Relaxed surfaces of Ca3GaN3 (P63/m)

Miller indices refer to the conventional cell with roughly a = 7.2 Å, c = 5.0 Å. A slab's termination, or an adsorbate's site, needn't be the most stable one. Unless it was free, the lattice is the bulk crystal's, which may come from another functional.

A (0001) slab (18 Ca, 6 Ga and 18 N atoms), relaxed in r2SCAN:
42
Lattice="7.1567 0 0 -3.5783 6.1979 0 0 0 27.6442" pbc="T T F"
Ga 0 4.132 7.355
N -0.877 2.444 7.548
N 1.9 4.217 7.548
N -1.023 5.735 7.548
Ca 4.933 0.393 7.58
Ca 1.452 1.729 7.58
Ca 4.35 4.076 7.58
N 4.684 0.525 10.03
N 1.691 1.879 10.03
Ga 3.578 2.066 10.012
Ca -0.771 2.21 10.033
N 4.36 3.794 10.03
Ca 2.05 4.425 10.033
Ca -1.279 5.76 10.033
Ca 4.895 0.427 12.554
Ca 1.501 1.745 12.554
N -0.804 2.419 12.561
Ca 4.339 4.025 12.554
Ga 0 4.132 12.574
N 1.886 4.293 12.561
N -1.082 5.685 12.561
N 4.66 0.513 15.083
N 1.693 1.905 15.083
Ga 3.578 2.066 15.07
Ca -0.761 2.173 15.09
N 4.382 3.779 15.083
Ca 2.077 4.452 15.09
Ca -1.316 5.771 15.09
Ca 4.857 0.437 17.611
Ca 1.528 1.773 17.611
N -0.782 2.404 17.615
Ca 4.349 3.988 17.611
Ga 0 4.132 17.633
N 1.888 4.319 17.615
N -1.106 5.673 17.615
N 4.602 0.463 20.097
N 1.679 1.981 20.097
Ca -0.771 2.122 20.064
N 4.455 3.754 20.097
Ca 2.126 4.469 20.064
Ca -1.355 5.805 20.064
Ga 3.578 2.066 20.29
